Relaxed surfaces of PtGaSe (P213)

Miller indices refer to the conventional cell with roughly a = 6.0 Å. A slab's termination, or an adsorbate's site, needn't be the most stable one. Unless it was free, the lattice is the bulk crystal's, which may come from another functional.

A (100) slab with H added as an adsorbate (8 Ga, 1 H, 8 Pt and 8 Se atoms), relaxed in RPBE with the first 17 atoms held:
25
Lattice="6.203 0 0 0 6.203 0 0 0 26.6062" pbc="T T F"
Se 5.404 5.684 6.218
Ga 4.696 1.651 7.179
Pt 3.881 4.036 7.248
Se 2.115 2.273 7.7
Ga 0.696 5.398 8.411
Pt 2.953 0.082 8.893
Pt 5.95 3.133 8.961
Se 5.297 0.725 9.736
Ga 3.62 4.019 9.825
Se 0.565 3.826 11.247
Ga 2.159 0.791 11.342
Pt 2.951 3.108 12.017
Pt 6.052 6.196 12.089
Ga 5.26 2.31 12.764
Se 3.666 5.479 12.859
Ga 0.518 5.285 14.282
Se 2.196 2.376 14.37
Pt 6.029 2.985 15.15
Pt 2.834 6.16 15.159
Ga 3.751 3.886 15.751
Se 5.226 0.804 16.386
Pt 0.747 5.154 16.941
Ga 1.665 1.312 16.964
H 5.807 4.549 17.85
Se 2.332 3.458 17.935

A (100) slab with H added as an adsorbate (8 Ga, 1 H, 8 Pt and 8 Se atoms), relaxed in RPBE with the first 17 atoms held:
25
Lattice="6.203 0 0 0 6.203 0 0 0 26.6062" pbc="T T F"
Se 5.404 5.684 6.218
Ga 4.696 1.651 7.179
Pt 3.881 4.036 7.248
Se 2.115 2.273 7.7
Ga 0.696 5.398 8.411
Pt 2.953 0.082 8.893
Pt 5.95 3.133 8.961
Se 5.297 0.725 9.736
Ga 3.62 4.019 9.825
Se 0.565 3.826 11.247
Ga 2.159 0.791 11.342
Pt 2.951 3.108 12.017
Pt 6.052 6.196 12.089
Ga 5.26 2.31 12.764
Se 3.666 5.479 12.859
Ga 0.518 5.285 14.282
Se 2.196 2.376 14.37
Pt 2.886 6.17 15.135
Pt 6.066 3.011 15.217
Ga 3.763 3.879 15.677
Se 5.323 0.734 16.36
H 5.94 3.924 16.861
Pt 0.898 5.162 16.913
Ga 1.753 1.35 17.028
Se 2.479 3.512 17.944

A (100) slab with OH added as an adsorbate (8 Ga, 1 H, 1 O, 8 Pt and 8 Se atoms), relaxed in RPBE with the first 17 atoms held:
26
Lattice="6.203 0 0 0 6.203 0 0 0 26.6062" pbc="T T F"
Se 5.404 5.684 6.218
Ga 4.696 1.651 7.179
Pt 3.881 4.036 7.248
Se 2.115 2.273 7.7
Ga 0.696 5.398 8.411
Pt 2.953 0.082 8.893
Pt 5.95 3.133 8.961
Se 5.297 0.725 9.736
Ga 3.62 4.019 9.825
Se 0.565 3.826 11.247
Ga 2.159 0.791 11.342
Pt 2.951 3.108 12.017
Pt 6.052 6.196 12.089
Ga 5.26 2.31 12.764
Se 3.666 5.479 12.859
Ga 0.518 5.285 14.282
Se 2.196 2.376 14.37
Pt 6.043 2.988 15.126
Pt 2.985 0.027 15.25
Ga 3.793 3.865 15.748
Se 5.282 0.801 16.246
Pt 0.787 5.236 16.766
Ga 2.271 0.989 17.575
Se 2.315 3.579 17.827
O 2.875 0.785 19.288
H 2.904 6.051 19.548

A (100) slab with OH added as an adsorbate (8 Ga, 1 H, 1 O, 8 Pt and 8 Se atoms), relaxed in RPBE with the first 17 atoms held:
26
Lattice="6.203 0 0 0 6.203 0 0 0 26.6062" pbc="T T F"
Se 5.404 5.684 6.218
Ga 4.696 1.651 7.179
Pt 3.881 4.036 7.248
Se 2.115 2.273 7.7
Ga 0.696 5.398 8.411
Pt 2.953 0.082 8.893
Pt 5.95 3.133 8.961
Se 5.297 0.725 9.736
Ga 3.62 4.019 9.825
Se 0.565 3.826 11.247
Ga 2.159 0.791 11.342
Pt 2.951 3.108 12.017
Pt 6.052 6.196 12.089
Ga 5.26 2.31 12.764
Se 3.666 5.479 12.859
Ga 0.518 5.285 14.282
Se 2.196 2.376 14.37
Pt 6.043 2.987 15.134
Pt 2.983 0.022 15.248
Ga 3.79 3.861 15.752
Se 5.275 0.805 16.256
Pt 0.776 5.24 16.766
Ga 2.266 0.984 17.559
Se 2.294 3.571 17.824
O 2.887 0.584 19.237
H 3.037 1.381 19.772

A (100) slab (8 Ga, 8 Pt and 8 Se atoms), relaxed in RPBE with the first 17 atoms held:
24
Lattice="6.203 0 0 0 6.203 0 0 0 26.6062" pbc="T T F"
Se 5.404 5.684 6.218
Ga 4.696 1.651 7.179
Pt 3.881 4.036 7.248
Se 2.115 2.273 7.7
Ga 0.696 5.398 8.411
Pt 2.953 0.082 8.893
Pt 5.95 3.133 8.961
Se 5.297 0.725 9.736
Ga 3.62 4.019 9.825
Se 0.565 3.826 11.247
Ga 2.159 0.791 11.342
Pt 2.951 3.108 12.017
Pt 6.052 6.196 12.089
Ga 5.26 2.31 12.764
Se 3.666 5.479 12.859
Ga 0.518 5.285 14.282
Se 2.196 2.376 14.37
Pt 2.845 6.172 15.145
Pt 6.053 3.02 15.212
Ga 3.796 3.908 15.692
Se 5.213 0.827 16.405
Ga 1.585 1.457 16.924
Pt 0.776 5.272 16.859
Se 2.302 3.625 17.885
